Relaxed structures: amorphous W50Cu25N15Hf10

A learned potential made each cell by melting and quenching, and DFT then relaxed it at 0 K.

A cell of the glass, with its volume free (25 Cu, 10 Hf, 15 N and 50 W atoms), relaxed in r2SCAN:
100
Lattice="11.2755 0 0 0 11.2755 0 0 0 11.2755" pbc="T T T"
W 4.988 0.096 0.055
W 4.59 3.209 0.212
Cu 0.365 4.846 0.234
Cu 7.609 6.368 0.268
Cu 3.511 7.582 0.832
W 10.604 7.249 0.961
Cu 8.426 8.647 0.969
Hf 9.663 0.173 1.116
W 6.936 1.593 1.313
Cu 9.345 4.997 1.371
W 1.181 9.015 1.389
Hf 1.456 3.126 1.709
W 6.773 4.478 1.72
Cu 1.768 6.143 1.809
W 5.877 7.203 1.981
W 4.02 9.855 1.992
W 6.615 10.075 1.983
W 1.387 0.352 2.088
Cu 4.008 5.255 2.074
N 11.022 1.578 2.199
N 5.506 2.946 2.211
W 4.091 1.539 2.36
W 9.288 2.564 2.469
W 8.37 6.955 2.881
W 10.421 9.403 2.88
W 11.031 5.127 3.192
N 3.042 11.264 3.28
Cu 8.196 0.299 3.477
Cu 0.646 7.456 3.535
W 3.39 7.682 3.53
N 1.049 3.579 3.724
W 6.586 2.321 3.87
W 10.86 0.423 3.982
W 8.671 4.559 4.008
W 1.873 9.88 4.199
Hf 5.917 5.328 4.328
W 5.773 8.501 4.26
Cu 8.407 9.307 4.345
W 4.895 0.032 4.395
W 1.86 1.848 4.484
Hf 2.531 4.995 4.457
Cu 9.151 2.086 4.998
Cu 4.158 2.6 5.126
N 6.576 0.76 5.199
N 6.96 3.698 5.315
W 11.237 3.503 5.449
N 4.289 4.621 5.422
W 8.083 7.081 5.48
W 10.668 6.124 5.576
W 10.949 9.051 5.576
N 6.172 6.946 5.722
W 1.816 7.526 5.8
Cu 3.998 9.387 5.933
Cu 9.315 11.098 5.979
W 6.797 10.233 6.122
Cu 0.846 0.175 6.187
W 4.205 6.72 6.163
Cu 3.324 0.569 6.49
Cu 8.854 4.095 6.476
Hf 6.988 2.096 6.812
Cu 1.793 5.339 7.201
W 8.883 8.746 7.216
W 10.432 1.766 7.283
W 1.723 2.651 7.342
W 1.936 9.471 7.373
Hf 4.269 4.199 7.451
Cu 8.812 6.059 7.741
W 6.218 7.788 7.792
Cu 10.931 4.527 7.903
N 5.27 5.977 7.984
Cu 10.792 10.381 7.994
N 5.859 3.083 8.35
Hf 0 7.385 8.296
Hf 5.031 10.515 8.349
W 8.042 11.039 8.307
W 1.708 0.482 8.689
Cu 8.904 3.286 8.672
N 1.95 8.105 8.848
W 3.542 6.796 8.897
W 4.145 1.945 9.074
N 4.685 8.57 9.129
Hf 6.666 4.902 9.373
W 8.217 7.778 9.604
N 3.526 0.094 9.741
W 9.811 1.009 9.711
W 6.718 1.685 9.755
W 0.471 2.749 9.793
W 2.66 4.307 10.043
W 9.686 5.372 10.064
N 10.303 7.327 10.206
Hf 2.855 9.412 10.281
W 10.096 9.418 10.32
Cu 1.666 6.784 10.743
W 7.435 10.471 10.743
W 5.854 8.416 10.79
Cu 0.595 11.043 10.933
N 6.733 3.326 11.114
Cu 4.814 5.803 11.102
W 2.609 1.312 11.216
W 8.795 3.063 11.18

A cell of the glass, with its volume free (25 Cu, 10 Hf, 15 N and 50 W atoms), relaxed in r2SCAN:
100
Lattice="11.3048 0 0 0 11.3048 0 0 0 11.3048" pbc="T T T"
W 9.685 1.097 0.062
Cu 2.925 9.667 0.058
W 7.983 3.4 0.393
W 3.422 6.846 0.411
W 6.053 5.665 0.532
N 4.14 4.904 0.933
Hf 2.022 4.315 1.121
Cu 8.463 6.141 1.059
Cu 7.43 8.496 1.079
Hf 4.823 2.809 1.152
N 10.384 6.479 1.191
N 2.721 2.386 1.255
Cu 0.911 7.109 1.329
N 0.888 0.536 1.398
W 7.346 1.092 1.431
Cu 4.814 10.962 1.421
W 0.514 10.038 1.53
Cu 9.104 10.489 1.764
Cu 5.129 8.458 1.949
Hf 10.931 2.077 2.368
N 0.511 3.898 2.38
W 2.619 8.86 2.537
Hf 2.607 0.923 2.811
Hf 10.338 5.244 2.889
W 7.495 3.864 3
W 6.754 6.5 2.965
N 10.474 9.637 2.971
W 4.477 4.853 3.056
Cu 8.803 8.058 3.135
W 6.94 10.044 3.16
N 3.893 2.727 3.429
W 2.309 6.388 3.41
W 5.608 1.344 3.456
N 9.467 3.136 3.473
W 8.423 1.347 3.831
N 1.026 1.668 3.904
W 0.361 8.228 3.882
W 4.461 10.154 4.01
Hf 1.726 3.661 4.166
W 4.58 7.399 4.271
N 10.259 6.787 4.413
W 9.297 10.26 4.53
Cu 1.919 10.088 5.048
W 8.52 5.93 5.147
Cu 6.013 5.25 5.197
W 6.996 8.481 5.267
W 4.327 2.575 5.405
W 6.798 2.873 5.436
W 9.661 3.623 5.447
Cu 3.491 5.126 5.534
W 0.295 5.716 5.612
W 6.458 11.183 5.578
Hf 0.533 1.379 5.819
W 2.247 7.538 5.9
N 0.486 3.562 5.994
W 9.917 8.069 6.095
W 8.836 1.207 6.493
W 4.155 9.329 6.469
W 3.457 0.484 6.558
Cu 10.765 10.486 6.604
W 4.97 6.849 6.864
Cu 2.37 3.118 6.989
W 7.702 4.252 7.446
W 8.281 10.022 7.384
N 9.443 3.077 7.483
Cu 5.016 4.139 7.464
W 7.706 7.136 7.464
W 6.265 1.465 7.68
Cu 9.838 5.971 7.696
W 1.559 9.536 7.698
Cu 2.837 5.394 7.835
W 0.808 6.994 8.07
Hf 11.288 3.935 8.162
W 5.993 9.054 8.226
Cu 1.636 0.959 8.295
N 8.004 0.533 8.383
Cu 3.898 2.102 8.547
W 10.203 8.702 8.653
Cu 10.406 0.108 8.757
W 3.356 7.814 8.914
W 3.752 10.618 8.982
W 8.74 2.243 9.236
W 5.664 6.213 9.284
W 6.272 3.272 9.736
W 8.228 5.25 9.806
N 5.593 10.367 9.807
Cu 0.218 1.962 9.874
W 7.978 7.865 9.962
W 3.861 4.577 10.102
W 1.479 5.657 10.128
Cu 0.896 10.631 10.055
Hf 7.659 10.727 10.26
N 4.268 2.574 10.392
Cu 1.102 8.317 10.471
Cu 5.413 0.877 10.613
W 10.404 6.589 10.6
Cu 10.513 3.883 10.827
W 5.317 8.591 10.789
Hf 2.516 1.259 10.921
Cu 10.063 9.607 10.973

A cell of the glass, with its volume free (25 Cu, 10 Hf, 15 N and 50 W atoms), relaxed in r2SCAN:
100
Lattice="11.2934 0 0 0 11.2934 0 0 0 11.2934" pbc="T T T"
Hf 0.238 3.061 0.002
Hf 7.214 8.044 0.173
Cu 10.195 9.684 0.166
W 5.195 10.944 0.304
W 6.993 4.343 1.049
W 11.052 7.008 1.01
Cu 5.034 6.552 1.118
N 8.438 9.529 1.096
Cu 9.67 4.544 1.176
W 2.062 5.278 1.197
W 4.489 4.069 1.45
W 2.477 7.86 1.55
W 0.477 0.661 1.605
W 6.906 1.748 1.57
Cu 4.389 1.584 1.782
W 2.967 10.674 1.794
Cu 8.329 6.362 1.922
Cu 9.198 11.186 1.964
Cu 4.897 8.943 2.147
Cu 2.288 2.541 2.162
Cu 6.961 10.239 2.194
W 9.775 2.269 2.433
W 0.513 9.501 2.51
W 9.319 8.561 2.651
W 0.358 4.131 2.815
Cu 6.691 7.889 3.083
Cu 6.262 5.569 3.218
W 3.847 6.448 3.345
Cu 7.863 3.81 3.361
W 5.213 0.019 3.535
W 0.923 6.856 3.511
W 5.33 3.061 3.653
W 9.821 5.465 3.764
W 7.528 1.14 4.041
Cu 1.671 11.266 4.107
Cu 0.801 2.14 4.22
W 2.785 4.323 4.236
Hf 3.407 9.194 4.326
W 10.251 11.081 4.258
Cu 3.286 1.673 4.455
W 7.975 9.847 4.557
W 9.527 2.68 4.981
W 8.083 6.874 4.978
N 4.123 7.454 5.205
W 0.708 9.109 5.235
N 4.797 10.61 5.364
W 0.472 4.559 5.689
Hf 5.237 5.738 5.78
W 2.249 6.923 5.792
N 10.326 1.157 5.88
N 7.614 2.159 5.877
W 10.591 6.93 5.868
W 5.735 1.116 6.11
Cu 4.397 3.287 6.055
N 7.526 8.437 6.085
N 7.258 5.479 6.342
Cu 9.219 4.815 6.353
Cu 1.921 2.37 6.475
W 3.05 11.144 6.518
W 9.512 9.185 6.604
W 8.576 0.43 6.739
W 0.398 11.267 6.688
Hf 5.932 9.565 6.891
W 2.654 4.863 7.25
Cu 10.738 2.448 7.378
Hf 7.131 3.536 7.525
N 3.893 9.432 7.606
W 1.951 8.878 7.821
N 2.356 6.833 7.877
Hf 7.758 6.944 7.872
W 3.929 2.045 8.226
Cu 10.738 5.716 8.157
Cu 4.827 4.477 8.289
Hf 4.348 7.377 8.49
Cu 11.091 9.958 8.71
W 6.65 0.645 8.768
W 1.508 1.053 8.825
W 1.087 3.771 8.767
N 7.843 4.968 8.988
W 8.612 9.663 9.026
Cu 9.612 3.699 9.074
W 4.117 10.965 9.069
Cu 6.175 9.525 9.567
Hf 10.012 0.854 9.683
N 2.745 8.418 9.709
W 1.609 6.623 9.846
N 8.509 7.729 9.783
W 10.61 7.663 9.76
W 6.15 5.202 10.205
W 3.255 3.765 10.354
N 5.419 7.085 10.416
W 5.664 2.336 10.51
W 8.858 5.81 10.483
N 1.438 4.724 10.619
N 0.703 0.863 10.831
Hf 1.417 9.822 10.773
W 4.183 8.609 11.037
W 2.832 1.294 11.068
Cu 8.622 2.633 11.106
W 7.777 11.228 11.094

A cell of the glass, with its volume free (25 Cu, 10 Hf, 15 N and 50 W atoms), relaxed in r2SCAN:
100
Lattice="11.263 0 0 0 11.263 0 0 0 11.263" pbc="T T T"
W 4.715 11.041 0.112
Cu 10.344 7.969 0.215
W 10.133 3.545 0.327
Cu 4.483 4.45 0.333
W 2.31 9.093 0.282
W 1.616 4.128 0.52
Cu 4.811 6.948 0.68
W 8.963 1.207 1.024
Cu 7.054 10.728 1.127
W 6.353 2.214 1.215
Cu 0.993 6.793 1.204
W 0.633 1.718 1.305
W 9.049 6.028 1.273
Cu 9.16 9.714 1.324
W 3.532 2.107 1.521
W 6.627 5.172 1.851
W 4.935 9.118 1.992
Cu 2.836 5.617 2.053
Cu 0.354 8.846 2.198
W 2.334 10.922 2.206
Cu 10.876 4.637 2.439
W 5.245 0.417 2.748
W 8.446 3.538 2.656
W 10.844 11.125 2.741
Cu 4.42 4.092 2.838
W 7.094 7.658 2.833
W 2.738 8.031 2.822
Cu 4.722 6.468 3.009
W 8.005 0.92 3.443
W 1.652 3.594 3.432
W 10.516 2.229 3.732
Cu 6.093 2.79 3.752
W 9.412 8.752 3.814
Hf 0.522 6.544 3.899
W 8.929 5.894 3.984
W 3.471 2 4.216
W 6.756 9.893 4.217
W 3.709 10.273 4.381
W 6.374 5.329 4.584
Cu 1.333 0.632 4.701
N 2.952 8.341 4.848
W 5.052 8.016 4.858
W 1.08 9.32 4.95
N 1.513 4.902 5.118
W 10.121 10.835 5.13
Cu 10.686 4.32 5.232
W 3.663 5.096 5.198
W 5.658 0.852 5.423
W 7.985 3.388 5.397
W 7.518 7.439 5.795
Cu 7.961 0.521 6.01
W 10.346 7.848 5.958
Hf 1.562 2.899 6.286
W 4.891 3.167 6.266
W 3.307 0.296 6.599
W 9.913 2.106 6.554
N 3.241 6.316 6.885
W 5.885 9.691 6.872
W 9.241 5.558 6.996
Hf 1.124 5.881 7.006
N 0.837 8.232 7.034
W 8.537 9.522 7.038
N 9.703 0.102 7.1
Hf 2.929 8.515 7.05
Cu 6.594 5.134 7.179
Cu 5.133 6.982 7.255
Hf 0.689 11.096 7.582
Cu 6.8 1.305 7.804
N 0.156 1.842 7.909
N 4.119 9.98 7.912
N 1.842 4.088 8.022
W 8.228 3.401 8.163
Cu 3.291 2.524 8.401
W 3.663 5.072 8.409
N 10.793 5.897 8.527
W 7.363 7.63 8.463
N 2.558 0.635 8.563
Cu 5.714 3.389 8.723
W 4.737 0.375 8.825
Hf 11.203 3.716 8.861
Hf 9.576 0.748 9.182
Hf 0.455 8.123 9.168
N 10.964 10.22 9.255
Cu 7.026 10.289 9.345
N 2.54 8.204 9.515
Hf 4.619 8.687 9.634
Cu 9.229 9.204 9.622
N 9.206 3.825 9.823
W 5.823 5.89 9.804
W 9.002 5.957 9.82
Cu 7.027 1.321 10.212
W 2.442 0.59 10.509
Cu 4.717 2.357 10.492
W 2.857 6.282 10.499
Cu 0.159 5.833 10.578
N 10.573 1.487 10.923
W 7.401 4.055 10.892
N 2.086 2.365 11.142
Hf 7.307 8.03 11.23
W 0.155 10.498 11.187

A cell of the glass, with its volume free (25 Cu, 10 Hf, 15 N and 50 W atoms), relaxed in r2SCAN:
100
Lattice="11.2602 0 0 0 11.2602 0 0 0 11.2602" pbc="T T T"
N 3.094 10.57 0.043
N 4.564 3.6 0.098
N 6.1 9.942 0.123
W 10.554 10.753 0.384
N 7.672 1.814 0.519
W 10.671 4.537 0.566
Cu 4.439 7.383 1.016
W 8.353 5.605 1.117
Cu 6.702 8.136 1.108
Hf 7.594 11.04 1.251
W 1.813 5.942 1.367
W 9.421 2.233 1.47
W 4.589 10.323 1.51
N 11.251 1.098 1.734
Cu 9.194 8.574 1.666
W 1.868 11.129 1.707
W 3.669 3.967 1.875
Cu 5.863 5.658 1.865
W 0.516 8.729 1.919
Cu 6.019 1.89 2.009
W 1.145 2.936 2.001
W 10.621 6.271 2.511
Cu 7.285 3.829 2.821
W 3.032 8.682 2.846
W 3.601 1.566 2.958
W 10.187 10.917 3.025
Cu 3.534 6.252 3.142
Cu 5.479 7.498 3.448
W 7.434 8.934 3.443
W 9.885 3.909 3.465
W 8.097 6.299 3.589
W 5.99 11.096 3.61
W 8.434 1.418 3.741
N 3.628 3.479 3.908
Cu 1.213 7.15 3.873
N 0.486 3.068 4.013
W 1.181 1.171 4.19
W 10.041 8.419 4.245
Cu 6.048 2.398 4.545
Hf 1.855 4.7 4.475
W 3.484 10.724 4.466
Hf 5.29 4.845 4.567
W 1.083 9.664 4.603
N 9.175 2.934 5.079
N 7.002 0.715 5.158
N 3.648 5.883 5.275
Cu 10.306 5.986 5.253
Cu 5.478 9.04 5.316
W 3.253 7.788 5.423
W 7.983 10.166 5.494
W 3.474 2.483 5.709
W 7.865 4.419 5.662
W 10.444 11.236 5.761
W 7.427 7.157 6.024
Hf 11.077 3.042 6.173
Cu 0.744 7.531 6.192
W 5.408 0.346 6.413
W 8.363 1.658 6.385
N 1.972 3.916 6.46
W 1.813 0.594 6.621
W 9.529 8.557 6.831
W 5.682 3.174 7.041
W 3.516 9.814 7.088
Hf 3.501 5.253 7.219
Cu 0.666 5.383 7.245
Cu 0.688 9.623 7.384
Cu 9.348 5.572 7.466
W 6.529 9.558 7.641
Cu 8.758 10.934 7.879
W 6.599 5.345 8.037
Cu 5.085 7.471 8.01
Cu 3.802 1.265 8.226
W 10.969 0.962 8.326
W 1.757 3.059 8.378
W 8.425 3.193 8.426
Cu 10.957 7.19 8.426
W 2.505 7.853 8.398
Cu 7.899 7.539 8.597
W 6.516 1.046 8.754
N 6.414 3.356 8.942
W 10.8 3.93 9.278
N 1.746 1.271 9.363
W 10.127 9.45 9.402
W 1.502 5.915 9.738
Hf 1.611 10.484 9.699
Hf 4.636 10.089 9.815
N 4.948 0.975 9.865
Cu 8.769 5.462 9.867
W 7.516 9.948 9.935
W 8.95 1.216 10.086
Hf 4.14 5.403 10.319
Cu 6.503 6.42 10.561
Cu 8.495 7.778 10.822
W 0.392 1.791 10.927
Hf 6.714 3.501 10.995
Cu 1.932 3.85 10.987
W 10.865 7.142 11.049
N 0.392 9.038 10.999
Hf 3.443 1.644 11.092
W 2.333 8.219 11.143

A cell of the glass, with its volume free (25 Cu, 10 Hf, 15 N and 50 W atoms), relaxed in r2SCAN:
100
Lattice="11.2831 0 0 0 11.2831 0 0 0 11.2831" pbc="T T T"
Cu 5.753 2.301 0.006
W 6.173 9.39 0.303
W 1.849 10.761 0.301
Cu 11.021 4.288 0.408
W 7.335 0.382 0.462
Cu 1.179 1.963 0.626
Cu 1.64 5.754 0.561
Hf 10.61 7.087 0.606
W 3.56 3.169 0.786
W 8.304 2.892 0.883
N 7.726 4.979 0.917
W 4.451 0.062 1.026
Hf 2.766 8.205 1.086
Cu 9.109 9.791 1.341
Hf 7.229 7.033 1.84
W 4.06 5.62 1.931
Cu 11.158 0.117 2.1
Cu 10.634 2.557 2.088
N 9.259 7.058 2.136
N 2.927 10.147 2.091
N 5.969 8.714 2.207
Cu 0.273 9.036 2.208
N 4.183 1.612 2.33
W 6.405 4.311 2.327
W 9.444 4.978 2.336
W 1.692 3.959 2.377
Cu 8.876 0.849 2.46
W 6.232 1.688 2.672
W 6.848 10.397 2.815
Cu 0.873 6.514 2.869
Hf 2.337 0.673 3.006
N 3.558 7.265 3.069
W 3.963 3.238 3.518
W 8.548 3.05 3.835
N 5.127 4.915 3.834
Cu 9.289 10.196 3.773
W 2.28 8.795 3.962
N 7.348 7.416 4.147
Hf 9.554 7.485 4.125
Hf 5.256 8.115 4.115
W 11.216 4.307 4.194
Cu 0.285 10.409 4.317
W 11.031 1.626 4.496
N 9.168 1.326 4.925
Hf 3.4 5.816 4.9
W 7.297 0.803 4.961
N 3.86 9.476 5.005
W 6.499 3.812 5.211
Cu 7.505 9.261 5.183
W 2.002 2.991 5.305
Cu 4.39 1.488 5.371
Cu 5.385 10.556 5.404
N 2.106 7.465 5.602
W 2.519 10.97 5.718
W 7.139 6.404 5.838
W 9.276 4.828 5.858
W 0.69 6.051 5.989
N 5.018 6.962 5.977
Cu 9.503 9.941 6.209
W 0.717 8.88 6.264
Cu 4.302 3.666 6.511
W 0.206 0.381 6.764
W 8.979 2.273 6.756
Hf 3.616 8.359 6.929
W 9.944 7.15 7.003
W 6.121 1.852 7.236
W 0.112 3.134 7.212
Cu 7.116 10.614 7.295
W 2.694 1.821 7.618
Cu 7.852 8.27 7.644
W 2.356 4.756 7.719
Cu 4.344 10.991 7.664
W 7.56 4.378 7.855
Hf 5.298 6.135 8.081
Cu 10.547 9.451 8.276
N 3.159 6.589 8.374
W 1.903 10.303 8.485
W 9.161 0.402 8.607
W 10.83 5.296 8.56
Cu 5.915 8.918 8.732
W 4.647 3.203 9.053
Hf 1.378 7.445 9.157
W 0.626 1.128 9.357
N 7.003 5.689 9.368
W 7.613 2.345 9.482
Cu 9.681 7.505 9.542
W 5.913 0.237 9.571
W 10.132 3.054 9.689
W 1.688 3.591 9.881
W 4.001 9.635 9.984
W 8.346 9.705 9.988
W 3.337 1.138 10.142
W 3.485 5.493 10.228
Cu 7.257 7.417 10.186
W 8.669 5.124 10.393
N 1.911 9.11 10.383
W 10.945 9.724 10.736
W 5.885 4.843 10.842
Cu 4.963 7.297 11.096
W 9.976 0.789 11.166
